Relaxed structures from a DFT study of Si3H8 adsorbed on Si-terminated ZrSi2(021) (axes c < a < b)

They can include metastable forms and reference structures, such as a clean host or a free molecule. Learned potentials proposed many of the starting structures, and made any amorphous part.

A slab (H8Si39Zr18), relaxed in rev-vdW-DF2 with the first 30 atoms held:
65
Lattice="9.9472 0 0 -3.7619 9.2084 0 0 0 27.5" pbc="T T F"
Si 2.498 0.55 6
Si 4.559 3.619 6
Si 6.621 6.689 6
Si 7.399 1.712 6.352
Si -0.487 4.781 6.352
Si 1.575 7.851 6.352
Zr 9.669 0.187 7.045
Zr 1.783 3.256 7.045
Zr 3.845 6.326 7.045
Zr 4.782 1.242 7.301
Zr 6.844 4.311 7.301
Zr -1.041 7.381 7.301
Si -0.833 2.787 7.993
Si 1.229 5.856 7.993
Si 3.291 8.926 7.993
Si 2.007 0.879 8.345
Si 4.068 3.949 8.345
Si 6.13 7.018 8.345
Si 5.917 2.707 9.291
Si -1.969 5.777 9.291
Si 0.093 8.846 9.291
Si 8.756 0.8 9.642
Si 0.871 3.869 9.642
Si 2.932 6.939 9.642
Zr 3.141 2.345 10.335
Zr 5.202 5.414 10.335
Zr -2.683 8.484 10.335
Zr 6.14 0.33 10.591
Zr 8.202 3.4 10.591
Zr 0.316 6.469 10.591
Si 0.513 1.882 11.274
Si 2.569 4.949 11.282
Si 4.637 8.028 11.282
Si 5.403 3.045 11.653
Si -2.476 6.124 11.653
Si -0.413 9.186 11.66
Si 7.232 1.814 12.593
Si -0.645 4.897 12.593
Si 1.424 7.952 12.601
Si 2.249 2.929 13.011
Si 4.305 6.017 12.987
Si -3.561 9.088 13.011
Zr 4.57 1.392 13.646
Zr 6.617 4.464 13.61
Zr -1.261 7.521 13.646
Zr -0.399 2.495 13.855
Zr 1.67 5.557 13.941
Zr 3.734 8.63 13.941
Si 3.926 4.05 14.447
Si 5.983 7.112 14.447
Si 1.807 1.013 14.554
Si 7.02 2.005 14.924
Si -0.901 5.021 14.924
Si 1.148 8.138 14.925
H 1.632 5.69 16.038
H 3.597 8.615 16.038
H 5.635 5.124 17.049
H 2.287 3.499 17.094
H 5.873 8.837 17.094
Si 2.384 4.984 17.17
Si 4.535 8.186 17.171
Si 4.503 5.884 17.655
H 1.481 5.449 18.284
H 3.762 8.846 18.284
H 4.633 5.797 19.15

A slab (H8Si39Zr18), relaxed in rev-vdW-DF2 with the first 30 atoms held:
65
Lattice="9.9472 0 0 -3.7619 9.2084 0 0 0 27.5" pbc="T T F"
Si 2.498 0.55 6
Si 4.559 3.619 6
Si 6.621 6.689 6
Si 7.399 1.712 6.352
Si -0.487 4.781 6.352
Si 1.575 7.851 6.352
Zr 9.669 0.187 7.045
Zr 1.783 3.256 7.045
Zr 3.845 6.326 7.045
Zr 4.782 1.242 7.301
Zr 6.844 4.311 7.301
Zr -1.041 7.381 7.301
Si -0.833 2.787 7.993
Si 1.229 5.856 7.993
Si 3.291 8.926 7.993
Si 2.007 0.879 8.345
Si 4.068 3.949 8.345
Si 6.13 7.018 8.345
Si 5.917 2.707 9.291
Si -1.969 5.777 9.291
Si 0.093 8.846 9.291
Si 8.756 0.8 9.642
Si 0.871 3.869 9.642
Si 2.932 6.939 9.642
Zr 3.141 2.345 10.335
Zr 5.202 5.414 10.335
Zr -2.683 8.484 10.335
Zr 6.14 0.33 10.591
Zr 8.202 3.4 10.591
Zr 0.316 6.469 10.591
Si 0.514 1.889 11.283
Si 2.575 4.952 11.274
Si 4.631 8.018 11.282
Si 5.41 3.047 11.66
Si -2.482 6.115 11.652
Si -0.414 9.194 11.652
Si 7.247 1.813 12.601
Si -0.653 4.884 12.593
Si 1.416 7.966 12.593
Si 2.261 2.95 13.011
Si 4.311 5.999 13.011
Si -3.581 9.087 12.987
Zr 4.562 1.382 13.645
Zr 6.631 4.463 13.645
Zr -1.269 7.534 13.609
Zr -0.39 2.492 13.942
Zr 1.663 5.565 13.855
Zr 3.731 8.627 13.941
Si 1.858 0.974 14.447
Si 5.988 7.12 14.447
Si 3.869 4.082 14.552
Si 6.97 2 14.924
Si -0.866 5.075 14.924
Si 1.16 8.091 14.925
H -0.526 2.477 16.042
H 3.69 8.768 16.037
H 1.745 2.7 17.101
H 4.34 6.573 17.089
H -2.259 8.198 17.05
Si 0.407 2.05 17.179
Si 4.438 8.057 17.169
Si -3.39 8.956 17.659
H -0.367 2.712 18.29
H 3.531 8.519 18.281
H -3.263 8.863 19.154

A slab (H8Si39Zr18), relaxed in rev-vdW-DF2 with the first 30 atoms held:
65
Lattice="9.9472 0 0 -3.7619 9.2084 0 0 0 27.5" pbc="T T F"
Si 2.498 0.55 6
Si 4.559 3.619 6
Si 6.621 6.689 6
Si 7.399 1.712 6.352
Si -0.487 4.781 6.352
Si 1.575 7.851 6.352
Zr 9.669 0.187 7.045
Zr 1.783 3.256 7.045
Zr 3.845 6.326 7.045
Zr 4.782 1.242 7.301
Zr 6.844 4.311 7.301
Zr -1.041 7.381 7.301
Si -0.833 2.787 7.993
Si 1.229 5.856 7.993
Si 3.291 8.926 7.993
Si 2.007 0.879 8.345
Si 4.068 3.949 8.345
Si 6.13 7.018 8.345
Si 5.917 2.707 9.291
Si -1.969 5.777 9.291
Si 0.093 8.846 9.291
Si 8.756 0.8 9.642
Si 0.871 3.869 9.642
Si 2.932 6.939 9.642
Zr 3.141 2.345 10.335
Zr 5.202 5.414 10.335
Zr -2.683 8.484 10.335
Zr 6.14 0.33 10.591
Zr 8.202 3.4 10.591
Zr 0.316 6.469 10.591
Si 0.505 1.872 11.279
Si 2.582 4.958 11.281
Si 4.637 8.014 11.301
Si 5.397 3.056 11.67
Si -2.471 6.107 11.657
Si -0.408 9.192 11.653
Si 7.223 1.813 12.584
Si -0.661 4.895 12.594
Si 1.427 7.957 12.583
Si 2.241 2.926 12.966
Si 4.291 6.007 13.007
Si -3.554 9.149 12.951
Zr 4.551 1.383 13.642
Zr -1.253 7.554 13.625
Zr 6.607 4.43 13.726
Zr -0.411 2.502 13.856
Zr 1.659 5.559 13.856
Zr 3.713 8.615 13.881
Si 1.831 1.028 14.524
Si 3.847 4.017 14.473
Si 6.088 7.105 14.596
Si 7.029 1.95 14.915
Si -0.835 5.043 14.935
Si 1.18 8.092 14.914
H 6.522 3.978 15.77
H 3.704 8.695 16.006
Si 5.966 5.359 16.329
Si 5.165 8.313 16.405
H 9.659 0.355 16.752
H 7.098 5.771 17.232
H 2.885 5.622 17.314
H 3.8 3.37 17.62
Si 4.098 4.832 17.677
H 4.888 7.55 17.663
H 4.482 5.193 19.084

A slab (H8Si39Zr18), relaxed in rev-vdW-DF2 with the first 30 atoms held:
65
Lattice="9.9472 0 0 -3.7619 9.2084 0 0 0 27.5" pbc="T T F"
Si 2.498 0.55 6
Si 4.559 3.619 6
Si 6.621 6.689 6
Si 7.399 1.712 6.352
Si -0.487 4.781 6.352
Si 1.575 7.851 6.352
Zr 9.669 0.187 7.045
Zr 1.783 3.256 7.045
Zr 3.845 6.326 7.045
Zr 4.782 1.242 7.301
Zr 6.844 4.311 7.301
Zr -1.041 7.381 7.301
Si -0.833 2.787 7.993
Si 1.229 5.856 7.993
Si 3.291 8.926 7.993
Si 2.007 0.879 8.345
Si 4.068 3.949 8.345
Si 6.13 7.018 8.345
Si 5.917 2.707 9.291
Si -1.969 5.777 9.291
Si 0.093 8.846 9.291
Si 8.756 0.8 9.642
Si 0.871 3.869 9.642
Si 2.932 6.939 9.642
Zr 3.141 2.345 10.335
Zr 5.202 5.414 10.335
Zr -2.683 8.484 10.335
Zr 6.14 0.33 10.591
Zr 8.202 3.4 10.591
Zr 0.316 6.469 10.591
Si 0.513 1.889 11.288
Si 2.576 4.951 11.274
Si 4.631 8.019 11.288
Si 5.407 3.05 11.66
Si -2.486 6.117 11.654
Si -0.418 9.196 11.654
Si 7.243 1.816 12.604
Si -0.654 4.889 12.59
Si 1.412 7.966 12.591
Si 2.26 2.948 13.012
Si 4.311 6 13.012
Si -3.585 9.089 12.997
Zr 4.562 1.385 13.643
Zr 6.629 4.461 13.643
Zr -1.272 7.536 13.613
Zr -0.392 2.5 13.929
Zr 1.665 5.564 13.855
Zr 3.722 8.625 13.929
Si 1.864 0.968 14.449
Si 5.994 7.116 14.448
Si 3.869 4.082 14.551
Si 6.979 1.994 14.93
Si -0.867 5.077 14.919
Si 1.156 8.092 14.921
H 0.041 2.238 16.032
H 4.138 8.32 16.032
H 6.201 0.176 17.545
Si -0.342 2.557 17.466
Si 3.685 8.573 17.46
H 8.394 3.418 17.562
H 0.848 3.277 18.014
H 3.45 7.205 18.016
H -3.201 8.829 18.29
Si 9.276 0.452 18.453
H 9.008 0.631 19.916

A slab (H8Si39Zr18), relaxed in rev-vdW-DF2 with the first 30 atoms held:
65
Lattice="9.9472 0 0 -3.7619 9.2084 0 0 0 27.5" pbc="T T F"
Si 2.498 0.55 6
Si 4.559 3.619 6
Si 6.621 6.689 6
Si 7.399 1.712 6.352
Si -0.487 4.781 6.352
Si 1.575 7.851 6.352
Zr 9.669 0.187 7.045
Zr 1.783 3.256 7.045
Zr 3.845 6.326 7.045
Zr 4.782 1.242 7.301
Zr 6.844 4.311 7.301
Zr -1.041 7.381 7.301
Si -0.833 2.787 7.993
Si 1.229 5.856 7.993
Si 3.291 8.926 7.993
Si 2.007 0.879 8.345
Si 4.068 3.949 8.345
Si 6.13 7.018 8.345
Si 5.917 2.707 9.291
Si -1.969 5.777 9.291
Si 0.093 8.846 9.291
Si 8.756 0.8 9.642
Si 0.871 3.869 9.642
Si 2.932 6.939 9.642
Zr 3.141 2.345 10.335
Zr 5.202 5.414 10.335
Zr -2.683 8.484 10.335
Zr 6.14 0.33 10.591
Zr 8.202 3.4 10.591
Zr 0.316 6.469 10.591
Si 0.516 1.881 11.269
Si 2.572 4.948 11.268
Si 4.636 8.025 11.285
Si 5.396 3.049 11.661
Si -2.487 6.139 11.674
Si -0.434 9.188 11.681
Si 7.228 1.817 12.596
Si -0.666 4.906 12.588
Si 1.405 7.968 12.603
Si 2.265 2.952 12.974
Si 4.296 5.999 12.977
Si -3.552 9.091 13.024
Zr 6.618 4.462 13.632
Zr 4.565 1.385 13.656
Zr -1.264 7.519 13.733
Zr -0.388 2.496 13.842
Zr 1.662 5.554 13.859
Zr 3.739 8.63 13.932
Si 5.952 7.083 14.415
Si 1.851 1.086 14.524
Si 3.873 4.077 14.524
Si 7.018 2 14.926
Si -0.857 4.988 14.925
Si 1.201 8.096 14.937
H -1.55 7.859 15.887
H 3.626 8.306 16.073
H 9.533 0.365 16.516
Si 4.797 8.568 17.035
H 5.63 5.376 17.157
Si -1.697 7.351 17.315
H -0.62 6.364 17.619
Si 6.031 6.692 17.733
H -1.438 8.601 18.102
H 7.815 0.005 18.174
H 5.955 6.596 19.233
